Relaxed structures from a DFT study of C at the Σ3 (111)[1-10] symmetric tilt grain boundary in bcc Mo

They can include metastable forms and reference structures, such as a clean host or a free molecule. Learned potentials proposed many of the starting structures, and made any amorphous part.

A bicrystal and its third vector (CMo120), relaxed in r2SCAN:
121
Lattice="8.9117 0 0.0013 4.4559 7.7178 -0.0001 0.0039 -0.0027 27.8958" pbc="T T T"
Mo 3.345 1.926 0.006
Mo 7.796 1.926 0.006
Mo 5.57 5.786 0.006
Mo 10.026 5.788 0.006
Mo 1.119 0.64 1.227
Mo 5.575 0.638 1.228
Mo 3.347 4.499 1.227
Mo 7.803 4.499 1.227
Mo 5.574 3.213 1.931
Mo 10.03 3.212 1.926
Mo 7.802 7.072 1.929
Mo 12.258 7.072 1.929
Mo 3.347 1.926 2.869
Mo 7.802 1.926 2.869
Mo 5.575 5.785 2.868
Mo 10.031 5.784 2.872
Mo 1.119 0.641 3.793
Mo 5.575 0.64 3.797
Mo 3.347 4.499 3.796
Mo 7.802 4.499 3.796
Mo 5.575 3.214 4.688
Mo 10.031 3.212 4.689
Mo 7.801 7.072 4.689
Mo 12.26 7.072 4.689
Mo 3.347 1.926 5.587
Mo 7.803 1.926 5.587
Mo 5.575 5.786 5.588
Mo 10.031 5.788 5.586
Mo 1.119 0.638 6.518
Mo 5.575 0.641 6.514
Mo 3.344 4.499 6.514
Mo 7.805 4.499 6.514
Mo 5.575 3.215 7.422
Mo 10.031 3.215 7.415
Mo 7.804 7.071 7.423
Mo 12.257 7.071 7.423
Mo 3.349 1.925 8.345
Mo 7.801 1.925 8.345
Mo 5.575 5.783 8.347
Mo 10.031 5.792 8.347
Mo 1.119 0.638 9.241
Mo 5.575 0.647 9.25
Mo 3.345 4.496 9.248
Mo 7.804 4.496 9.248
Mo 5.575 3.209 10.139
Mo 10.031 3.206 10.12
Mo 7.786 7.072 10.141
Mo 12.275 7.072 10.141
Mo 3.345 1.929 11.072
Mo 7.804 1.929 11.072
Mo 5.575 5.764 11.067
Mo 10.031 5.812 11.053
Mo 5.575 0.635 12.004
Mo 3.361 4.495 12.011
Mo 7.788 4.495 12.011
Mo 1.119 0.652 12.063
Mo 5.575 3.18 12.726
Mo 10.03 3.345 12.675
Mo 7.812 7.028 12.72
Mo 12.249 7.028 12.72
C 1.118 1.615 13.954
Mo 3.261 1.839 13.954
Mo 7.887 1.839 13.954
Mo 5.574 5.746 13.954
Mo 10.03 5.809 13.954
Mo 5.574 3.179 15.182
Mo 10.03 3.344 15.233
Mo 7.811 7.028 15.187
Mo 12.249 7.028 15.187
Mo 1.118 0.652 15.844
Mo 5.574 0.635 15.904
Mo 3.361 4.495 15.896
Mo 7.787 4.495 15.896
Mo 3.345 1.928 16.836
Mo 7.803 1.928 16.836
Mo 5.574 5.764 16.84
Mo 10.03 5.812 16.854
Mo 5.574 3.208 17.769
Mo 10.03 3.206 17.788
Mo 7.785 7.072 17.766
Mo 12.274 7.072 17.766
Mo 1.118 0.638 18.667
Mo 5.574 0.647 18.658
Mo 3.344 4.496 18.66
Mo 7.804 4.496 18.66
Mo 3.348 1.925 19.563
Mo 7.8 1.925 19.563
Mo 5.574 5.783 19.56
Mo 10.03 5.792 19.56
Mo 5.574 3.215 20.486
Mo 10.03 3.215 20.493
Mo 7.803 7.071 20.484
Mo 12.256 7.071 20.484
Mo 1.118 0.638 21.389
Mo 5.574 0.641 21.393
Mo 3.343 4.499 21.393
Mo 7.805 4.499 21.393
Mo 3.346 1.926 22.32
Mo 7.802 1.926 22.32
Mo 5.574 5.786 22.32
Mo 10.03 5.788 22.321
Mo 5.574 3.214 23.219
Mo 10.03 3.212 23.219
Mo 7.8 7.072 23.219
Mo 12.259 7.072 23.219
Mo 1.118 0.641 24.114
Mo 5.574 0.64 24.11
Mo 3.347 4.499 24.112
Mo 7.802 4.499 24.112
Mo 3.347 1.926 25.038
Mo 7.801 1.926 25.038
Mo 5.574 5.785 25.039
Mo 10.03 5.784 25.036
Mo 5.574 3.212 25.977
Mo 10.03 3.212 25.982
Mo 7.802 7.072 25.978
Mo 12.258 7.072 25.978
Mo 1.118 0.639 26.68
Mo 5.574 0.638 26.68
Mo 3.346 4.499 26.68
Mo 7.802 4.499 26.68

A bicrystal and its third vector (CMo60), relaxed in r2SCAN:
61
Lattice="4.4559 0 0.0002 0 7.7178 -0.0008 0.001 -0.0027 27.9294" pbc="T T T"
Mo 3.343 1.931 0.006
Mo 1.115 5.789 0.005
Mo 1.116 0.643 1.228
Mo 3.344 4.502 1.227
Mo 1.116 3.217 1.928
Mo 3.344 7.077 1.922
Mo 3.344 1.931 2.869
Mo 1.116 5.789 2.872
Mo 1.116 0.644 3.791
Mo 3.344 4.504 3.794
Mo 1.116 3.216 4.689
Mo 3.344 7.078 4.691
Mo 3.344 1.929 5.586
Mo 1.116 5.792 5.587
Mo 1.116 0.644 6.52
Mo 3.344 4.504 6.513
Mo 1.116 3.22 7.416
Mo 3.344 7.073 7.423
Mo 3.344 1.927 8.342
Mo 1.116 5.794 8.347
Mo 1.117 0.647 9.241
Mo 3.344 4.498 9.245
Mo 1.116 3.205 10.124
Mo 3.344 7.084 10.146
Mo 1.116 5.788 11.05
Mo 3.344 1.936 11.073
Mo 3.344 4.5 12.003
Mo 1.116 0.654 12.079
Mo 1.116 3.313 12.699
Mo 3.345 6.989 12.728
C 1.116 1.592 13.97
Mo 3.344 1.796 13.971
Mo 1.116 5.777 13.971
Mo 1.116 3.313 15.242
Mo 3.344 6.988 15.212
Mo 1.116 0.654 15.862
Mo 3.344 4.5 15.939
Mo 3.344 1.935 16.869
Mo 1.116 5.788 16.891
Mo 1.116 3.204 17.817
Mo 3.344 7.084 17.795
Mo 1.116 0.646 18.7
Mo 3.344 4.497 18.697
Mo 3.344 1.926 19.599
Mo 1.116 5.793 19.593
Mo 1.116 3.219 20.525
Mo 3.344 7.072 20.518
Mo 1.116 0.643 21.421
Mo 3.344 4.503 21.429
Mo 3.344 1.928 22.355
Mo 1.116 5.791 22.353
Mo 1.116 3.215 23.252
Mo 3.344 7.077 23.251
Mo 3.344 4.503 24.147
Mo 1.116 0.642 24.15
Mo 3.344 1.93 25.073
Mo 1.116 5.788 25.069
Mo 1.117 3.215 26.013
Mo 3.345 7.076 26.018
Mo 1.117 0.642 26.714
Mo 3.345 4.502 26.715

A bicrystal and its third vector (CMo30), relaxed in r2SCAN:
31
Lattice="4.4559 0 0.0013 2.2279 3.8589 0.0006 0.0081 -0.0004 27.9971" pbc="T T T"
Mo 3.343 1.933 0.006
Mo 1.122 0.651 1.227
Mo 5.577 3.225 1.921
Mo 3.35 1.938 2.87
Mo 1.122 0.652 3.788
Mo 5.578 3.227 4.692
Mo 3.35 1.94 5.588
Mo 1.122 0.653 6.517
Mo 5.578 3.225 7.419
Mo 3.35 1.939 8.341
Mo 1.122 0.647 9.235
Mo 5.578 3.219 10.13
Mo 3.35 1.938 11.056
Mo 1.123 0.652 12.087
Mo 5.579 3.248 12.704
C 1.123 1.578 14.005
Mo 3.351 1.777 14.005
Mo 5.58 3.246 15.306
Mo 1.124 0.65 15.923
Mo 3.352 1.935 16.955
Mo 5.58 3.215 17.88
Mo 1.124 0.642 18.775
Mo 3.352 1.934 19.669
Mo 5.58 3.22 20.591
Mo 1.124 0.648 21.493
Mo 3.352 1.935 22.422
Mo 5.58 3.222 23.318
Mo 1.124 0.648 24.222
Mo 3.352 1.934 25.14
Mo 5.58 3.221 26.089
Mo 1.124 0.648 26.783
